Relaxed structures: R-3m CdCN2(01-12) on Pnnm RuP2(010)

4 cells of CdCN2(01-12) on 5 of RuP2(010), with [01-1-1] along [100]; the film is strained by +2.2% and −3.2% in the plane and +1.4% along its normal. The learned potential PET-MAD placed the film on the substrate, for up to three pairs of terminations. DFT then relaxed up to 6 Å on each side of the interface, with the rest of the substrate held and the rest of the film rigid, and the same atoms of each slab alone.

The interface (28 C, 28 Cd, 56 N, 80 P and 40 Ru atoms), relaxed in r2SCAN+rVV10:
232
Lattice="0 5.1046 0 -14.4446 0 0 0 0 56" pbc="T T F"
P -11.556 4.296 7.097
P -8.667 4.296 7.097
P -5.778 4.296 7.097
P -2.889 4.296 7.097
P 0 4.296 7.097
Ru -13.002 2.588 7.896
Ru -10.113 2.588 7.896
Ru -7.224 2.588 7.896
Ru -4.335 2.588 7.896
Ru -1.447 2.588 7.896
P -11.556 0.857 8.549
P -8.667 0.857 8.549
P -5.778 0.857 8.549
P -2.889 0.857 8.549
P 0 0.857 8.549
P -12.999 3.389 9.988
P -10.11 3.389 9.988
P -7.221 3.389 9.988
P -4.332 3.389 9.988
P -1.443 3.389 9.988
Ru -11.554 0.003 10.76
Ru -8.665 0.003 10.76
Ru -5.776 0.003 10.76
Ru -2.888 0.003 10.76
Ru 0.001 0.003 10.76
P -12.998 1.716 11.476
P -10.109 1.716 11.476
P -7.22 1.716 11.476
P -4.331 1.716 11.476
P -1.442 1.716 11.476
P -11.556 4.277 12.943
P -8.667 4.277 12.943
P -5.778 4.277 12.943
P -2.889 4.277 12.943
P 0 4.277 12.943
Ru -13 2.552 13.687
Ru -10.111 2.552 13.687
Ru -7.222 2.552 13.687
Ru -4.333 2.552 13.687
Ru -1.444 2.552 13.687
P -11.556 0.828 14.431
P -8.667 0.828 14.431
P -5.778 0.828 14.431
P -2.889 0.828 14.431
P 0 0.828 14.431
P -13 3.38 15.888
P -10.111 3.38 15.888
P -7.222 3.38 15.888
P -4.333 3.38 15.888
P -1.444 3.38 15.888
Ru -11.556 0 16.633
Ru -8.667 0 16.633
Ru -5.778 0 16.633
Ru -2.889 0 16.633
Ru 0 0 16.633
P -13 1.724 17.377
P -10.111 1.724 17.377
P -7.222 1.724 17.377
P -4.333 1.724 17.377
P -1.444 1.724 17.377
P -11.556 4.277 18.834
P -8.667 4.277 18.834
P -5.778 4.277 18.834
P -2.889 4.277 18.834
P 0 4.277 18.834
Ru -13 2.552 19.578
Ru -10.111 2.552 19.578
Ru -7.222 2.552 19.578
Ru -4.333 2.552 19.578
Ru -1.444 2.552 19.578
P -11.556 0.828 20.323
P -8.667 0.828 20.323
P -5.778 0.828 20.323
P -2.889 0.828 20.323
P 0 0.828 20.323
P -13 3.38 21.78
P -10.111 3.38 21.78
P -7.222 3.38 21.78
P -4.333 3.38 21.78
P -1.444 3.38 21.78
Ru -11.556 0 22.524
Ru -8.667 0 22.524
Ru -5.778 0 22.524
Ru -2.889 0 22.524
Ru 0 0 22.524
P -13 1.724 23.268
P -10.111 1.724 23.268
P -7.222 1.724 23.268
P -4.333 1.724 23.268
P -1.444 1.724 23.268
P -0.001 4.248 24.692
P -11.546 4.271 24.722
P -2.9 4.271 24.723
P -8.663 4.276 24.75
P -5.783 4.276 24.75
Ru -12.994 2.552 25.436
Ru -1.452 2.551 25.437
Ru -10.111 2.558 25.476
Ru -7.223 2.557 25.494
Ru -4.335 2.557 25.476
P -11.545 0.824 26.233
P -2.901 0.824 26.233
P -0.001 0.823 26.151
P -8.668 0.826 26.279
P -5.779 0.826 26.279
P -13.011 3.411 27.592
P -1.436 3.412 27.592
P -10.152 3.415 27.672
P -7.224 3.411 27.696
P -4.296 3.414 27.672
Ru -0.001 0.046 28.213
Ru -8.705 0.047 28.426
Ru -5.744 0.046 28.427
Ru -11.632 0.059 28.358
Ru -2.817 0.058 28.359
P -13.098 1.793 29.038
P -1.349 1.791 29.036
P -7.224 1.745 29.124
P -10.2 1.762 29.104
P -4.249 1.761 29.105
N -12.095 4.492 30.606
N -2.354 4.486 30.608
N -8.847 4.435 30.689
N -5.606 4.433 30.69
C -12.327 0.298 31.402
C -2.131 0.295 31.403
Cd -0.012 2.53 31.377
Cd -10.691 2.88 31.417
Cd -7.23 2.892 31.444
Cd -3.77 2.88 31.419
C -8.916 0.296 31.458
C -5.542 0.295 31.458
N -12.577 1.271 32.108
N -1.89 1.27 32.108
N -8.993 1.298 32.15
N -5.471 1.298 32.151
N -0.011 3.304 33.56
N -10.822 3.289 33.711
N -7.232 3.295 33.731
N -3.643 3.289 33.711
C -0.011 4.382 34.161
Cd -12.632 1.822 34.304
Cd -9.029 1.821 34.341
Cd -5.437 1.821 34.341
Cd -1.834 1.822 34.304
C -10.829 4.378 34.285
C -7.233 4.383 34.303
C -3.636 4.378 34.286
N -0.011 0.333 34.788
N -10.839 0.355 34.861
N -7.233 0.361 34.876
N -3.627 0.355 34.862
N -12.649 2.225 36.621
N -9.038 2.225 36.621
N -5.427 2.225 36.621
N -1.816 2.225 36.621
Cd -10.845 0.786 37.14
Cd -7.234 0.786 37.14
Cd -3.622 0.786 37.14
Cd -0.011 0.786 37.14
C -12.649 3.339 37.139
C -9.038 3.339 37.139
C -5.427 3.339 37.139
C -1.816 3.339 37.139
N -12.651 4.452 37.658
N -9.04 4.452 37.658
N -5.428 4.452 37.658
N -1.817 4.452 37.658
N -10.844 1.079 39.483
N -7.233 1.079 39.483
N -3.622 1.079 39.483
N -0.011 1.079 39.483
C -10.844 2.193 40.001
C -7.233 2.193 40.001
C -3.622 2.193 40.001
C -0.011 2.193 40.001
Cd -12.65 4.745 40.002
Cd -9.039 4.745 40.002
Cd -5.428 4.745 40.002
Cd -1.817 4.745 40.002
N -10.845 3.306 40.52
N -7.234 3.306 40.52
N -3.623 3.306 40.52
N -0.012 3.306 40.52
N -12.649 5.038 42.345
N -9.038 5.038 42.345
N -5.427 5.038 42.345
N -1.816 5.038 42.345
C -12.649 1.047 42.863
C -9.038 1.047 42.863
C -5.427 1.047 42.863
C -1.816 1.047 42.863
Cd -10.845 3.599 42.863
Cd -7.234 3.599 42.863
Cd -3.622 3.599 42.863
Cd -0.011 3.599 42.863
N -12.651 2.16 43.381
N -9.04 2.16 43.381
N -5.428 2.16 43.381
N -1.817 2.16 43.381
N -10.843 3.977 45.186
N -7.232 3.977 45.186
N -3.621 3.977 45.186
N -0.01 3.977 45.186
C -10.845 0.001 45.661
C -7.233 0.001 45.661
C -3.622 0.001 45.661
C -0.011 0.001 45.661
Cd -12.651 2.56 45.727
Cd -9.04 2.56 45.727
Cd -5.429 2.56 45.727
Cd -1.818 2.56 45.727
N -10.846 1.128 46.139
N -7.235 1.128 46.139
N -3.623 1.128 46.139
N -0.012 1.128 46.139
N -12.647 2.824 48.134
N -9.036 2.824 48.134
N -5.425 2.824 48.134
N -1.814 2.824 48.134
Cd -10.841 1.354 48.466
Cd -7.23 1.354 48.466
Cd -3.619 1.354 48.466
Cd -0.008 1.354 48.466
C -12.646 3.991 48.55
C -9.035 3.991 48.55
C -5.424 3.991 48.55
C -1.813 3.991 48.55
N -12.647 0.034 48.952
N -9.036 0.034 48.952
N -5.425 0.034 48.952
N -1.813 0.034 48.952

The strained slab of R-3m CdCN2(01-12) alone (28 C, 28 Cd and 56 N atoms), relaxed in r2SCAN+rVV10:
112
Lattice="0 5.1046 0 -14.4446 0 0 0 0 32" pbc="T T F"
N -12.651 4.258 7.025
N -9.04 4.258 7.025
N -5.429 4.258 7.025
N -1.817 4.258 7.025
C -12.652 0.293 7.454
C -9.04 0.293 7.454
C -5.429 0.293 7.454
C -1.818 0.293 7.454
Cd -10.846 2.932 7.533
Cd -7.235 2.932 7.533
Cd -3.624 2.933 7.533
Cd -0.013 2.932 7.533
N -12.652 1.456 7.889
N -9.041 1.456 7.889
N -5.43 1.456 7.889
N -1.819 1.456 7.889
N -10.846 3.183 9.84
N -7.235 3.183 9.84
N -3.624 3.183 9.84
N -0.013 3.183 9.84
Cd -12.652 1.746 10.283
Cd -9.041 1.746 10.283
Cd -5.43 1.746 10.283
Cd -1.819 1.746 10.283
C -10.846 4.305 10.333
C -7.235 4.305 10.333
C -3.624 4.305 10.333
C -0.013 4.305 10.333
N -10.847 0.326 10.819
N -7.236 0.326 10.819
N -3.624 0.326 10.819
N -0.013 0.326 10.819
N -12.651 2.144 12.623
N -9.04 2.144 12.623
N -5.428 2.144 12.623
N -1.817 2.144 12.623
Cd -10.846 0.705 13.142
Cd -7.235 0.705 13.142
Cd -3.624 0.705 13.142
Cd -0.013 0.705 13.142
C -12.651 3.257 13.141
C -9.04 3.257 13.141
C -5.428 3.257 13.141
C -1.817 3.257 13.141
N -12.652 4.371 13.66
N -9.041 4.371 13.66
N -5.43 4.371 13.66
N -1.819 4.371 13.66
N -10.845 0.998 15.485
N -7.234 0.998 15.485
N -3.623 0.998 15.485
N -0.012 0.998 15.485
C -10.845 2.111 16.003
C -7.234 2.111 16.003
C -3.623 2.111 16.003
C -0.012 2.111 16.003
Cd -12.652 4.664 16.004
Cd -9.04 4.664 16.004
Cd -5.429 4.664 16.004
Cd -1.818 4.664 16.004
N -10.847 3.225 16.522
N -7.235 3.225 16.522
N -3.624 3.225 16.522
N -0.013 3.225 16.522
N -12.651 4.957 18.347
N -9.04 4.957 18.347
N -5.428 4.957 18.347
N -1.817 4.957 18.347
C -12.651 0.966 18.865
C -9.04 0.966 18.865
C -5.428 0.966 18.865
C -1.817 0.966 18.865
Cd -10.846 3.518 18.865
Cd -7.235 3.518 18.865
Cd -3.624 3.518 18.865
Cd -0.013 3.518 18.865
N -12.652 2.079 19.383
N -9.041 2.079 19.383
N -5.43 2.079 19.383
N -1.819 2.079 19.383
N -10.845 3.895 21.188
N -7.233 3.895 21.188
N -3.622 3.895 21.188
N -0.011 3.895 21.188
Cd -12.652 2.479 21.729
Cd -9.041 2.479 21.729
Cd -5.43 2.479 21.729
Cd -1.819 2.479 21.729
C -10.846 5.024 21.663
C -7.235 5.024 21.663
C -3.623 5.024 21.663
C -0.012 5.024 21.663
N -10.847 1.046 22.14
N -7.236 1.046 22.14
N -3.625 1.046 22.14
N -0.014 1.046 22.14
N -12.649 2.742 24.136
N -9.037 2.742 24.136
N -5.426 2.742 24.136
N -1.815 2.742 24.136
Cd -10.842 1.272 24.468
Cd -7.231 1.272 24.468
Cd -3.62 1.272 24.468
Cd -0.009 1.272 24.468
C -12.647 3.91 24.552
C -9.036 3.91 24.552
C -5.425 3.91 24.552
C -1.814 3.91 24.552
N -12.648 5.058 24.954
N -9.037 5.058 24.954
N -5.426 5.058 24.954
N -1.815 5.058 24.954
